Relaxed point defects in SbFO (Pnma)

Each is one defect in a periodic cell, named by the atoms that it adds and removes. Nearby atoms may have rearranged, and its site needn't be the most stable one. Unless it was free, the lattice is the bulk crystal's, which may come from another functional.

One F vacancy (F15O16Sb16, charge +1), loosely relaxed in r2SCAN+rVV10:
47
Lattice="0 8.1487 5.3603 0 8.1487 -5.3603 -8.86 0 5.3603" pbc="T T T"
Sb -0.593 7.111 -4.237
O -3.885 7.146 -2.199
F -1.962 9.167 -2.241
Sb -3.872 9.165 -1.465
F -6.465 9.167 -0.287
F -2.324 3.069 0.197
F -2.412 6.985 0.252
F -2.411 11.348 0.256
O -0.844 9.168 0.406
O -0.45 1.018 0.456
O -0.438 5.127 0.484
O -0.437 13.205 0.485
Sb -0.592 3.075 1.126
Sb -0.692 7.122 1.188
Sb -0.689 11.214 1.191
Sb -5.046 3.085 1.527
Sb -5.063 7.126 1.502
Sb -5.061 11.206 1.5
O -4.901 5.085 2.2
O -4.924 9.166 2.181
O -4.9 13.249 2.196
F -6.781 3.095 2.461
F -6.782 7.126 2.457
F -6.78 11.212 2.457
F -2.025 5.084 2.901
F -2.023 13.242 2.899
F -2.039 9.162 2.969
O -3.891 7.136 3.14
O -3.888 11.197 3.138
O -3.888 3.038 3.165
Sb -3.796 9.166 3.842
Sb -3.751 5.107 3.854
Sb -3.75 13.223 3.85
Sb -8.692 9.167 4.065
Sb -8.181 5.123 4.174
Sb -8.179 13.211 4.176
O -8.334 3.084 4.825
O -8.334 15.249 4.824
O -8.384 7.249 4.891
O -8.382 11.084 4.892
F -6.481 5.167 5.147
F -6.48 13.173 5.152
F -2.324 7.112 5.553
Sb -5.048 7.101 6.886
O -4.968 9.167 7.584
F -6.78 7.095 7.826
Sb -8.203 9.166 9.506

One F vacancy (F15O16Sb16, charge -1), loosely relaxed in r2SCAN+rVV10:
47
Lattice="0 8.1487 5.3603 0 8.1487 -5.3603 -8.86 0 5.3603" pbc="T T T"
Sb -0.669 7.15 -4.112
F -2.195 9.165 -2.625
O -3.983 7.139 -2.233
Sb -3.82 9.166 -1.548
F -6.529 9.166 -0.242
F -2.239 7.262 0.108
F -2.239 11.066 0.116
F -2.412 3.077 0.311
O -0.597 1.018 0.506
O -0.516 5.079 0.525
O -0.518 13.253 0.523
O -0.181 9.166 0.575
Sb -0.559 7.186 1.157
Sb -0.556 11.146 1.161
Sb -0.666 3.032 1.25
Sb -5.113 3.035 1.459
Sb -5.055 7.131 1.479
Sb -5.054 11.205 1.479
O -4.934 5.084 2.143
O -4.936 13.251 2.142
O -4.96 9.167 2.158
F -6.824 3.085 2.432
F -6.8 7.088 2.375
F -6.799 11.252 2.374
F -2.113 5.098 2.897
F -2.17 9.163 2.888
F -2.115 13.231 2.896
O -3.985 3.045 3.13
O -4.014 7.122 3.194
O -4.013 11.212 3.193
Sb -3.841 5.069 3.827
Sb -3.842 13.266 3.827
Sb -3.913 9.167 3.886
Sb -8.249 5.071 4.234
Sb -8.247 13.26 4.234
Sb -7.721 9.165 4.283
O -8.38 3.027 4.945
O -8.2 7.047 4.946
O -8.197 11.286 4.948
O -8.384 15.306 4.943
F -6.453 4.976 5.079
F -6.455 13.364 5.082
F -2.414 7.105 5.667
Sb -5.115 7.152 6.817
O -5.025 9.167 7.544
F -6.826 7.108 7.791
Sb -8.299 9.166 9.591

One F vacancy (F15O16Sb16, charge -2, atomic moments summing to 0.5 μB), loosely relaxed in r2SCAN+rVV10:
47
Lattice="0 8.1487 5.3603 0 8.1487 -5.3603 -8.86 0 5.3603" pbc="T T T"
Sb -0.67 7.147 -4.099
F -2.19 9.165 -2.603
O -3.995 7.144 -2.272
Sb -3.842 9.165 -1.567
F -6.517 9.164 -0.275
F -2.209 7.281 0.024
F -2.209 11.046 0.034
F -2.387 3.067 0.253
O -0.565 1.018 0.533
O -0.51 5.076 0.539
O -0.511 13.254 0.539
O -0.135 9.166 0.619
Sb -0.564 7.184 1.165
Sb -0.562 11.146 1.169
Sb -0.666 3.034 1.263
Sb -5.153 3.031 1.429
Sb -5.063 7.131 1.474
Sb -5.064 11.206 1.474
O -4.935 5.086 2.122
O -4.938 13.251 2.119
O -4.95 9.168 2.158
F -6.802 7.087 2.44
F -6.804 11.253 2.441
F -6.837 3.09 2.521
F -2.115 5.098 2.924
F -2.162 9.166 2.938
F -2.116 13.234 2.922
O -3.993 3.041 3.093
O -4.013 7.119 3.188
O -4.013 11.217 3.187
Sb -3.861 5.056 3.824
Sb -3.863 13.28 3.82
Sb -3.926 9.168 3.906
Sb -8.262 5.069 4.228
Sb -8.261 13.262 4.23
Sb -7.724 9.165 4.287
O -8.365 3.027 4.967
F -6.448 4.974 5.03
O -8.194 7.037 4.962
O -8.191 11.294 4.965
F -6.449 13.364 5.035
O -8.37 15.304 4.965
F -2.389 7.114 5.609
Sb -5.16 7.157 6.785
O -5.03 9.168 7.509
F -6.84 7.102 7.887
Sb -8.302 9.165 9.591

One O vacancy (F16O15Sb16, charge +2), loosely relaxed in r2SCAN+rVV10:
47
Lattice="0 8.1487 5.3603 0 8.1487 -5.3603 -8.86 0 5.3603" pbc="T T T"
Sb -0.671 7.203 -4.196
F -2.042 9.167 -2.631
O -3.85 7.137 -2.261
Sb -3.733 9.17 -1.566
F -6.546 9.174 -0.158
F -2.339 3.112 0.181
F -2.438 7.121 0.324
F -2.438 11.22 0.33
O -0.496 1.022 0.413
O -0.407 5.176 0.51
O -0.403 13.161 0.51
Sb -0.67 2.989 1.168
Sb -0.738 6.989 1.268
Sb -0.738 11.352 1.275
Sb -5.111 3.064 1.534
Sb -5.087 7.136 1.52
Sb -5.086 11.204 1.523
O -4.948 5.092 2.208
O -4.922 9.17 2.205
O -4.946 13.249 2.208
F -6.829 3.148 2.557
F -6.776 7.143 2.579
F -6.777 11.203 2.578
F -2.001 5.135 2.826
F -2.009 9.166 2.762
F -1.999 13.204 2.831
O -3.85 3.054 3.099
O -3.866 7.127 3.115
O -3.864 11.213 3.117
Sb -3.745 5.103 3.81
Sb -3.709 9.171 3.81
Sb -3.745 13.236 3.812
Sb -8.001 9.168 3.963
Sb -8.177 5.005 4.179
Sb -8.174 13.341 4.178
O -8.41 3.091 4.826
O -8.411 15.251 4.823
O -8.626 7.61 5.027
F -6.324 9.167 4.952
O -8.626 10.718 5.038
F -6.525 5.168 5.186
F -6.52 13.183 5.18
F -2.336 7.076 5.534
Sb -5.11 7.127 6.893
O -5.042 9.17 7.633
F -6.829 7.045 7.916
Sb -8.168 9.174 9.49

One O vacancy (F16O15Sb16, charge +1, atomic moments summing to 0.5 μB), loosely relaxed in r2SCAN+rVV10:
47
Lattice="0 8.1487 5.3603 0 8.1487 -5.3603 -8.86 0 5.3603" pbc="T T T"
Sb -0.65 7.112 -4.202
F -2.019 9.165 -2.494
O -3.869 7.134 -2.232
Sb -3.759 9.169 -1.537
F -6.525 9.174 -0.165
F -2.351 3.108 0.199
F -2.417 7.216 0.388
F -2.416 11.123 0.383
O -0.458 1.023 0.5
O -0.455 5.251 0.491
O -0.447 13.089 0.491
Sb -0.652 3.089 1.158
Sb -0.641 7.243 1.236
Sb -0.643 11.107 1.234
Sb -5.078 3.069 1.524
Sb -5.03 7.141 1.51
Sb -5.031 11.198 1.514
O -4.934 5.095 2.21
O -4.901 9.169 2.213
O -4.932 13.243 2.21
F -6.787 7.16 2.447
F -6.788 11.185 2.449
F -6.808 3.098 2.491
F -2.036 5.144 2.918
F -2.036 13.19 2.911
F -2.037 9.164 3.013
O -3.871 3.055 3.129
O -3.928 7.13 3.188
O -3.925 11.207 3.189
Sb -8.001 9.166 3.847
Sb -3.78 5.098 3.853
Sb -3.795 9.169 3.905
Sb -3.776 13.239 3.851
Sb -8.255 5.095 4.168
Sb -8.252 13.259 4.165
O -8.427 3.122 4.824
O -8.428 15.223 4.823
O -8.537 7.517 4.859
F -6.338 9.168 4.873
O -8.542 10.809 4.863
F -6.549 5.186 5.13
F -6.544 13.166 5.122
F -2.349 7.079 5.56
Sb -5.076 7.119 6.884
O -4.975 9.169 7.583
F -6.805 7.094 7.852
Sb -8.206 9.177 9.547

One Sb vacancy (F16O16Sb15, charge -3), loosely relaxed in r2SCAN+rVV10:
47
Lattice="0 8.1487 5.3603 0 8.1487 -5.3603 -8.86 0 5.3603" pbc="T T T"
Sb -0.541 7.129 -4.149
F -2.134 9.165 -2.7
O -3.887 7.122 -2.139
Sb -3.646 9.166 -1.48
F -6.442 9.17 -0.213
O -1.302 9.169 0.24
F -2.324 3.144 0.317
F -2.526 6.822 0.39
F -2.528 11.513 0.394
O -0.554 1.022 0.451
O -0.42 5.047 0.563
O -0.422 13.294 0.564
Sb -0.694 7.41 0.952
Sb -0.695 10.929 0.953
Sb -0.54 3.064 1.213
Sb -4.97 3.016 1.511
Sb -5.03 7.153 1.529
Sb -5.031 11.182 1.531
O -4.895 5.077 2.195
O -4.793 9.166 2.181
O -4.893 13.256 2.195
F -6.716 3.014 2.393
F -6.781 7.134 2.394
F -6.781 11.203 2.395
F -1.992 9.167 2.953
F -2.085 5.136 3.077
F -2.083 13.189 3.079
O -3.89 3.062 3.221
O -4.003 7.117 3.25
O -4.007 11.215 3.253
Sb -3.862 5.102 3.916
Sb -3.86 13.229 3.917
Sb -3.812 9.166 3.979
Sb -8.303 5.193 4.198
Sb -8.305 13.149 4.2
O -8.644 7.126 4.62
O -8.645 11.215 4.622
O -8.256 3.012 4.931
F -5.75 9.165 4.876
O -8.258 15.328 4.929
F -6.515 5.286 5.089
F -6.516 13.061 5.088
F -2.324 7.045 5.674
Sb -4.968 7.167 6.87
O -4.868 9.166 7.616
F -6.714 7.176 7.75
Sb -8.214 9.17 9.57

One Sb vacancy (F16O16Sb15, charge -2, atomic moments summing to 0.8 μB), loosely relaxed in r2SCAN+rVV10:
47
Lattice="0 8.1487 5.3603 0 8.1487 -5.3603 -8.86 0 5.3603" pbc="T T T"
Sb -0.585 7.138 -4.143
F -2.101 9.164 -2.626
O -3.867 7.1 -2.114
Sb -3.638 9.165 -1.451
F -6.365 9.171 -0.281
F -2.368 3.001 0.265
O -1.191 9.171 0.291
F -2.54 6.889 0.389
F -2.542 11.447 0.381
O -0.518 1.022 0.489
O -0.529 5.007 0.505
O -0.537 13.337 0.503
Sb -0.675 7.376 0.973
Sb -0.679 10.965 0.977
Sb -0.585 3.058 1.216
Sb -5.088 7.098 1.458
Sb -5.092 11.232 1.458
Sb -4.968 3.044 1.561
O -4.843 9.165 2.014
O -4.865 5.1 2.223
O -4.869 13.231 2.225
O -4.833 1.018 2.258
F -6.811 7.123 2.358
F -6.81 11.207 2.366
F -6.681 3.037 2.494
F -2.073 9.158 3.033
F -2.085 5.198 3.051
F -2.087 13.13 3.053
O -3.866 3.082 3.243
O -4.064 7.18 3.231
O -4.06 11.15 3.228
Sb -3.916 9.164 3.761
Sb -3.819 5.106 3.941
Sb -3.821 13.223 3.942
Sb -8.294 5.156 4.212
Sb -8.293 13.184 4.218
O -8.571 7.097 4.672
F -5.679 9.167 4.684
O -8.562 11.245 4.684
O -8.211 2.998 4.987
O -8.212 15.345 4.986
F -6.507 5.237 5.132
F -6.509 13.111 5.145
F -2.373 7.196 5.633
Sb -4.968 7.141 6.924
F -6.685 7.155 7.849
Sb -8.181 9.172 9.602

One interstitial F atom (F17O16Sb16, charge +1), loosely relaxed in r2SCAN+rVV10:
49
Lattice="0 8.1487 5.3603 0 8.1487 -5.3603 -8.86 0 5.3603" pbc="T T T"
Sb -0.555 7.182 -4.157
F -1.991 9.275 -2.301
O -3.843 7.183 -1.882
Sb -3.751 9.328 -1.455
F -6.584 9.353 -0.249
F -2.483 3.146 0.197
F -2.466 11.204 0.193
F -2.342 7.203 0.291
O -0.693 0.97 0.373
O -0.695 13.397 0.362
O -0.51 5.132 0.461
O -0.468 9.242 0.473
Sb -0.733 3.114 1.106
Sb -0.716 11.259 1.099
Sb -0.586 7.188 1.163
Sb -5.108 3.157 1.434
Sb -5.122 7.179 1.381
Sb -5.114 11.202 1.422
O -5.024 5.144 2.134
O -5.003 9.214 2.112
O -4.698 13.395 2.082
F -6.884 7.199 2.295
F -6.796 2.97 2.416
F -6.814 11.364 2.386
F -2.124 5.106 2.814
F -2.126 9.261 2.811
O -3.923 7.177 3.003
O -3.99 3.113 3.106
O -4.018 11.251 3.112
F -1.995 13.214 3.055
Sb -3.846 5.185 3.777
Sb -3.852 9.178 3.772
Sb -3.755 13.177 3.905
Sb -8.246 9.245 4.134
Sb -8.293 13.327 4.127
Sb -8.241 5.128 4.158
O -8.555 11.322 4.745
O -8.563 3.046 4.758
O -8.341 7.184 4.847
O -8.233 15.334 4.95
F -6.506 9.496 4.998
F -6.558 4.881 5.119
F -6.588 13.173 5.117
F -5.377 7.188 5.361
F -2.961 7.181 6.227
Sb -4.759 7.183 7.139
O -4.691 9.121 7.439
F -6.598 7.192 7.75
Sb -8.296 9.196 9.49

One interstitial F atom (F17O16Sb16, charge -1), loosely relaxed in r2SCAN+rVV10:
49
Lattice="0 8.1487 5.3603 0 8.1487 -5.3603 -8.86 0 5.3603" pbc="T T T"
Sb -0.636 7.143 -4.195
F -2.1 9.246 -2.596
O -3.881 7.166 -2.264
Sb -3.747 9.183 -1.525
F -1.535 6.912 -0.789
F -6.502 9.234 -0.228
F -2.362 11.238 0.226
F -2.316 3.16 0.264
O -0.572 9.172 0.405
O -0.504 1.022 0.471
O -0.465 13.24 0.48
O -0.335 5.095 0.616
F -2.983 7.393 1.035
Sb -0.812 7.17 1.082
Sb -0.617 11.219 1.133
Sb -0.573 3.062 1.182
Sb -5.022 3.111 1.537
Sb -5.111 7.182 1.601
Sb -5.04 11.226 1.57
O -4.869 5.119 2.236
O -4.968 9.22 2.309
O -4.985 13.275 2.252
F -6.785 3.138 2.414
F -6.825 11.233 2.406
F -6.889 7.121 2.61
F -2.15 13.162 2.649
F -2.083 5.188 3
F -2.106 9.178 3.047
O -3.929 3.073 3.219
O -3.966 11.252 3.259
O -4.177 7.169 3.404
Sb -3.716 13.314 3.823
Sb -3.811 5.128 3.943
Sb -3.839 9.201 3.977
Sb -8.149 9.091 4.224
Sb -8.196 13.257 4.177
Sb -8.159 5.225 4.273
O -8.374 3.065 4.844
O -8.369 11.196 4.827
O -8.329 15.288 4.896
F -6.372 4.961 5.069
F -6.421 9.354 5.145
F -6.476 13.202 5.134
O -7.977 7.173 5.159
F -2.343 7.125 5.535
Sb -5.156 7.164 6.909
O -4.969 9.204 7.594
F -6.764 7.174 8.028
Sb -8.224 9.192 9.537

One interstitial O atom (F16O17Sb16, charge -2), loosely relaxed in r2SCAN+rVV10:
49
Lattice="0 8.1487 5.3603 0 8.1487 -5.3603 -8.86 0 5.3603" pbc="T T T"
Sb -0.551 7.172 -4.213
F -2.041 9.051 -2.546
Sb -3.748 9.091 -1.558
F -2.219 6.974 -0.26
F -6.355 9.148 -0.106
F -2.33 11.344 0.166
F -2.303 2.99 0.303
O -0.655 9.25 0.385
O -0.439 13.269 0.443
O -0.278 1.032 0.562
O -0.527 5.069 0.587
Sb -0.609 11.292 1.125
Sb -0.556 3.092 1.219
Sb -1.013 7.403 1.242
Sb -4.962 3.004 1.426
Sb -5.078 11.074 1.474
Sb -5.054 7.259 1.562
O -2.925 8.275 1.841
O -4.811 4.99 2.068
O -4.875 13.138 2.098
F -6.964 7.014 2.231
F -6.695 3.075 2.365
O -5.24 9.186 2.417
F -6.809 11.328 2.404
F -2.019 13.25 2.8
F -2.177 5.322 3.01
O -3.715 11.112 2.951
O -3.846 2.948 3.096
O -3.946 15.183 3.118
F -1.318 9.515 3.382
O -4.485 7.011 3.475
Sb -3.487 9.057 3.615
Sb -3.741 13.163 3.743
Sb -3.946 5.048 3.858
Sb -8.226 13.285 4.107
Sb -8.096 1.106 4.197
Sb -8.169 9.123 4.226
Sb -8.312 5.239 4.298
O -8.324 11.212 4.84
O -8.372 15.289 4.788
O -8.263 3.099 4.933
O -8.389 7.194 4.982
F -6.464 13.257 4.976
F -6.512 5.178 5.128
F -6.578 9.166 5.373
F -2.301 7.175 5.571
Sb -5.087 7.078 6.824
O -4.919 9.085 7.535
F -6.757 7.009 7.845

One interstitial O atom (F16O17Sb16, charge -1, atomic moments summing to 0.8 μB), loosely relaxed in r2SCAN+rVV10:
49
Lattice="0 8.1487 5.3603 0 8.1487 -5.3603 -8.86 0 5.3603" pbc="T T T"
Sb -0.59 7.193 -4.188
F -2.08 9.067 -2.595
Sb -3.768 9.074 -1.566
F -2.125 7.065 -0.473
F -6.409 9.168 -0.051
F -2.298 11.349 0.172
F -2.335 3.033 0.31
O -0.602 9.248 0.423
O -0.403 13.303 0.477
O -0.31 1.092 0.596
O -0.597 5.208 0.619
Sb -0.978 7.342 1.068
Sb -0.599 11.331 1.161
Sb -0.624 3.084 1.261
Sb -4.997 2.978 1.44
Sb -5.068 7.122 1.55
Sb -5.063 11.06 1.461
O -2.752 8.054 1.849
O -4.823 4.975 2.09
O -4.938 13.123 2.123
F -6.954 6.996 2.224
O -5.057 9.113 2.293
F -6.724 3.093 2.394
F -6.78 11.18 2.45
F -2.04 13.245 2.741
O -3.713 11.098 2.947
F -2.149 5.279 3.029
O -3.86 2.938 3.097
O -3.976 15.177 3.105
F -1.327 9.561 3.363
O -4.465 6.983 3.464
Sb -3.435 8.993 3.594
Sb -3.746 13.137 3.723
Sb -3.921 5.014 3.875
Sb -8.221 13.331 4.125
Sb -8.116 1.127 4.23
Sb -8.146 9.209 4.238
Sb -8.307 5.228 4.313
O -8.438 15.35 4.784
O -8.324 11.235 4.855
O -8.354 3.197 4.973
O -8.293 7.219 5.037
F -6.474 13.329 5.009
F -6.529 5.149 5.151
F -6.518 9.237 5.312
F -2.319 7.171 5.58
Sb -5.143 7.064 6.839
O -4.98 9.082 7.556
F -6.817 7.017 7.876

One interstitial Sb atom (F16O16Sb17, charge +5), loosely relaxed in r2SCAN+rVV10:
49
Lattice="0 8.1487 5.3603 0 8.1487 -5.3603 -8.86 0 5.3603" pbc="T T T"
Sb -0.647 7.172 -4.229
F -2.263 9.167 -2.634
O -4.141 7.227 -2.112
Sb -4.021 9.168 -1.802
F -6.06 9.173 -0.645
F -2.193 3.073 -0.085
O -0.865 9.173 0.413
O -0.287 1.022 0.511
O -0.364 5.205 0.507
O -0.363 13.139 0.509
F -2.523 7.185 0.742
Sb -2.787 9.17 0.72
F -2.526 11.156 0.739
Sb -0.646 3.022 1.129
Sb -0.272 7.016 1.361
Sb -0.272 11.325 1.36
Sb -5.118 3.136 1.46
Sb -5.266 6.881 1.525
Sb -5.269 11.458 1.523
O -4.429 9.169 1.832
F -6.931 3.126 2.297
O -5.076 5.032 2.364
F -6.978 7.24 2.401
F -6.981 11.11 2.404
O -5.077 13.307 2.364
F -2.077 9.166 2.634
F -2.207 5.182 2.777
F -2.213 13.152 2.77
O -4.138 2.962 3.247
O -4.258 7.146 3.277
O -4.262 11.194 3.276
Sb -3.768 5.231 3.937
Sb -3.939 9.169 3.91
Sb -3.768 13.108 3.94
Sb -8.188 9.171 4.094
Sb -8.066 5.079 4.24
Sb -8.067 13.26 4.24
F -6.1 9.167 4.321
O -8.203 3.102 4.913
O -8.207 15.24 4.912
O -8.052 7.359 5.088
O -8.051 10.984 5.088
F -6.391 5.147 5.272
F -2.194 7.119 5.275
F -6.389 13.201 5.267
Sb -5.119 7.055 6.82
O -5.175 9.171 7.346
F -6.929 7.072 7.659
Sb -8.063 9.17 9.549

One interstitial Sb atom (F16O16Sb17, charge +3), loosely relaxed in r2SCAN+rVV10:
49
Lattice="0 8.1487 5.3603 0 8.1487 -5.3603 -8.86 0 5.3603" pbc="T T T"
Sb -0.708 7.169 -4.186
F -2.134 9.17 -2.718
Sb -3.912 9.203 -1.878
F -6.433 9.125 -0.327
F -2.303 3.136 0.1
F -2.12 6.974 0.35
O -0.509 0.981 0.432
O -0.48 13.216 0.527
O -0.227 5.023 0.62
O -0.711 9.147 0.597
F -2.349 11.12 0.575
Sb -2.667 9.007 0.871
Sb -0.67 2.938 1.176
Sb -5.127 3.197 1.356
Sb -0.273 6.836 1.399
Sb -0.391 11.412 1.38
Sb -5.286 7.144 1.571
Sb -5.268 11.22 1.569
O -5.024 5.144 2.188
O -5.009 13.228 2.176
F -6.874 3.159 2.308
O -5.245 9.18 2.365
F -6.985 7.081 2.533
F -7.003 11.294 2.467
F -2.099 5.183 2.738
F -2.132 13.135 2.801
O -3.959 3.073 2.984
F -2.177 9.274 2.952
O -3.969 15.31 3.004
O -4.033 7.184 3.17
O -4.137 11.194 3.252
Sb -3.768 5.15 3.779
Sb -3.812 13.23 3.809
Sb -4.097 9.2 4.008
Sb -8.124 4.995 4.217
Sb -8.272 9.126 4.239
Sb -8.198 13.24 4.224
O -8.322 3.002 4.88
F -6.424 9.198 4.947
O -8.347 15.237 4.904
O -8.293 11.124 5.022
F -6.36 4.991 5.062
O -8.174 7.169 5.058
F -6.481 13.244 5.172
F -2.37 7.081 5.494
Sb -5.107 7.031 6.723
O -5.107 9.188 7.315
F -6.864 7.042 7.678
Sb -8.197 9.124 9.519

One interstitial Sb atom (F16O16Sb17, charge +4, atomic moments summing to 0.9 μB), loosely relaxed in r2SCAN+rVV10:
49
Lattice="0 8.1487 5.3603 0 8.1487 -5.3603 -8.86 0 5.3603" pbc="T T T"
Sb -0.721 7.157 -4.181
F -2.157 9.153 -2.425
Sb -4.045 9.155 -1.895
F -6.444 9.158 -0.304
F -2.368 3.118 0.106
O -0.523 1.005 0.491
O -0.398 5.141 0.569
O -0.692 9.15 0.583
O -0.395 13.168 0.568
F -2.363 7.108 0.757
Sb -2.708 9.155 0.758
F -2.359 11.2 0.752
Sb -0.721 3.002 1.18
Sb -5.127 3.144 1.334
Sb -0.268 6.95 1.429
Sb -0.266 11.36 1.427
Sb -5.258 6.944 1.507
Sb -5.26 11.366 1.504
O -4.51 9.156 1.92
O -5.063 5.041 2.238
O -5.071 13.269 2.24
F -6.861 3.075 2.317
F -6.97 7.222 2.407
F -6.977 11.093 2.396
F -2.103 9.154 2.709
F -2.169 13.105 2.841
F -2.16 5.194 2.853
O -3.998 2.988 3.009
O -4 15.322 3.007
O -4.257 7.105 3.274
O -4.266 11.205 3.276
Sb -3.829 5.121 3.862
Sb -4.006 9.157 3.918
Sb -3.833 13.19 3.86
Sb -8.172 5.06 4.249
Sb -8.251 9.152 4.192
Sb -8.171 13.251 4.246
F -6.199 9.155 4.469
O -8.379 3.069 4.902
O -8.374 15.239 4.905
O -8.125 7.24 5.085
O -8.131 11.064 5.081
F -6.447 5.028 5.192
F -6.444 13.277 5.187
F -2.364 7.038 5.462
Sb -5.132 7.019 6.696
O -5.112 9.156 7.19
F -6.861 7.096 7.685
Sb -8.221 9.155 9.573

One interstitial Sb atom (F16O16Sb17, charge +2, atomic moments summing to 0.7 μB), loosely relaxed in r2SCAN+rVV10:
49
Lattice="0 8.1487 5.3603 0 8.1487 -5.3603 -8.86 0 5.3603" pbc="T T T"
Sb -0.765 7.132 -4.192
F -2.142 9.332 -2.732
Sb -3.832 9.245 -1.739
F -1.762 7.199 -0.87
F -6.536 9.17 -0.222
F -2.372 3.103 0.189
O -0.564 0.974 0.431
F -2.468 11.123 0.403
O -0.663 13.227 0.46
O -0.36 5.015 0.595
O -0.664 9.201 0.635
Sb -2.319 8.09 0.841
Sb -0.699 2.907 1.19
Sb -0.714 11.344 1.287
Sb -5.17 3.184 1.455
Sb -5.189 11.244 1.504
Sb -5.337 7.178 1.599
O -4.942 13.29 2.095
O -5.059 5.171 2.241
O -5.196 9.21 2.322
F -6.934 11.371 2.409
F -6.877 3.134 2.45
F -6.999 7.127 2.625
F -2.121 13.118 2.745
F -2.123 5.188 2.806
F -2.255 9.246 2.821
O -3.862 15.355 2.946
O -3.998 3.121 3.103
O -4.042 7.209 3.169
O -4.106 11.254 3.216
Sb -3.795 13.326 3.743
Sb -3.819 5.162 3.833
Sb -4.012 9.269 3.939
Sb -8.184 4.99 4.216
Sb -8.249 13.157 4.28
Sb -8.268 9.058 4.358
O -8.445 3.006 4.828
O -8.388 15.218 4.921
O -8.446 11.153 4.971
F -6.431 4.87 5.084
F -6.479 9.352 5.125
O -7.937 7.134 5.293
F -6.568 13.194 5.277
F -2.441 7.157 5.491
Sb -5.074 7.162 6.741
Sb -8.849 6.647 6.984
O -5.028 9.237 7.414
F -6.674 7.154 7.945
Sb -8.236 9.117 9.536

F in place of one Sb atom (F17O16Sb15, charge -2), loosely relaxed in r2SCAN+rVV10:
48
Lattice="0 8.1487 5.3603 0 8.1487 -5.3603 -8.86 0 5.3603" pbc="T T T"
Sb -0.708 7.153 -4.048
F -2.247 9.169 -2.716
O -4.011 7.147 -2.24
Sb -3.82 9.166 -1.566
F -2.005 7.168 -0.205
F -6.54 9.171 -0.203
F -2.013 11.17 -0.194
F -2.47 3.06 0.414
O -0.286 9.166 0.409
O -0.63 5.017 0.547
O -0.613 13.32 0.549
O -0.59 1.023 0.57
Sb -0.544 7.06 1.128
Sb -0.538 11.268 1.126
Sb -0.713 3.036 1.316
Sb -5.217 3.05 1.505
Sb -5.05 7.175 1.551
Sb -5.055 11.159 1.553
O -5.041 5.102 2.23
O -4.892 9.167 2.207
O -5.051 13.236 2.231
F -6.864 7.17 2.271
F -2.176 9.164 2.312
F -6.867 11.162 2.275
F -6.854 3.023 2.609
F -2.186 5.109 2.832
F -2.187 13.223 2.828
O -4.014 3.041 3.128
O -4.029 7.097 3.268
O -4.032 11.24 3.267
Sb -3.869 5.058 3.864
Sb -3.67 9.168 3.852
Sb -3.868 13.279 3.858
Sb -8.193 5.061 4.313
Sb -8.191 13.277 4.308
F -8.772 9.162 4.364
F -5.479 9.169 4.801
O -8.434 3.029 4.993
F -6.341 4.708 4.973
F -6.351 13.626 4.993
O -8.436 15.316 4.988
O -7.909 11.516 5.249
O -7.893 6.809 5.278
F -2.464 7.123 5.768
Sb -5.225 7.138 6.863
O -5.073 9.169 7.565
F -6.851 7.182 7.982
Sb -8.311 9.17 9.643

F in place of one Sb atom (F17O16Sb15, charge -1, atomic moments summing to 0.8 μB), loosely relaxed in r2SCAN+rVV10:
48
Lattice="0 8.1487 5.3603 0 8.1487 -5.3603 -8.86 0 5.3603" pbc="T T T"
Sb -0.738 7.171 -4.113
F -2.261 9.167 -2.758
O -3.997 7.128 -2.195
Sb -3.775 9.167 -1.535
F -0.051 9.157 -0.943
F -6.486 9.17 -0.192
F -2.094 7.184 -0.139
F -2.097 11.154 -0.132
F -2.469 2.916 0.266
O -0.544 1.023 0.529
O -0.705 5.005 0.461
O -0.355 9.164 0.468
O -0.686 13.334 0.468
Sb -0.567 7.011 1.127
Sb -0.557 11.319 1.117
Sb -0.741 3.019 1.246
Sb -5.203 3.044 1.545
Sb -5.089 7.103 1.493
Sb -5.095 11.231 1.493
O -4.923 9.168 2.09
O -4.997 5.124 2.255
F -6.855 7.144 2.299
F -6.861 11.188 2.298
O -5.007 13.212 2.258
F -6.83 3.047 2.644
F -2.065 9.169 2.718
F -2.178 5.121 2.815
F -2.182 13.209 2.804
O -3.998 3.059 3.169
O -4.018 7.171 3.236
O -4.024 11.165 3.236
Sb -3.803 9.168 3.708
Sb -3.82 5.045 3.884
Sb -3.819 13.292 3.878
Sb -8.176 5.06 4.294
Sb -8.177 13.279 4.289
F -5.408 9.169 4.867
O -8.38 3.039 4.987
F -6.32 4.749 4.999
F -6.334 13.587 5.022
O -8.385 15.307 4.983
O -7.931 11.518 5.244
O -7.917 6.803 5.281
F -2.463 7.265 5.625
Sb -5.213 7.147 6.909
O -5.052 9.17 7.609
F -6.826 7.157 8.025
Sb -8.238 9.17 9.615

F in place of one Sb atom (F17O16Sb15, charge -3, atomic moments summing to 0.8 μB), loosely relaxed in r2SCAN+rVV10:
48
Lattice="0 8.1487 5.3603 0 8.1487 -5.3603 -8.86 0 5.3603" pbc="T T T"
Sb -0.395 7.29 -4.202
F -2.122 9.382 -2.744
F -0.935 7.006 -2.209
O -3.81 7.151 -2.232
Sb -3.62 9.16 -1.531
F -6.433 9.373 -0.259
F -2.401 3.153 0.317
O -0.919 9.027 0.27
F -2.411 11.335 0.319
O -0.635 5.199 0.392
O -0.482 1.169 0.478
F -2.529 7 0.573
O -0.286 13.499 0.682
Sb -0.613 10.805 1.004
Sb -0.609 3.239 1.168
Sb -0.582 7.277 1.185
Sb -4.99 3.068 1.54
Sb -4.962 7.18 1.539
Sb -5.042 11.214 1.559
O -4.891 5.117 2.238
O -4.795 9.184 2.203
O -4.921 13.283 2.227
F -6.779 7.196 2.341
F -6.861 11.234 2.282
F -6.757 3.055 2.387
F -2.039 9.363 2.905
F -2.159 12.889 2.895
F -2.08 5.111 3.066
O -3.978 3.086 3.283
O -4.004 7.141 3.292
O -4.204 11.235 3.381
Sb -3.785 13.258 3.89
Sb -3.847 5.113 3.958
Sb -3.843 9.217 4.021
Sb -8.138 5.382 4.241
Sb -8.264 13.222 4.266
O -8.596 11.32 4.7
F -5.747 9.261 4.83
O -8.231 15.5 4.799
O -8.352 3.184 4.876
F -6.291 4.959 5.049
F -6.455 13.161 5.099
O -7.926 7.062 5.28
F -2.244 7.189 5.878
Sb -5.041 7.173 6.883
O -4.877 9.194 7.601
F -6.639 7.21 7.999
Sb -8.192 9.347 9.526
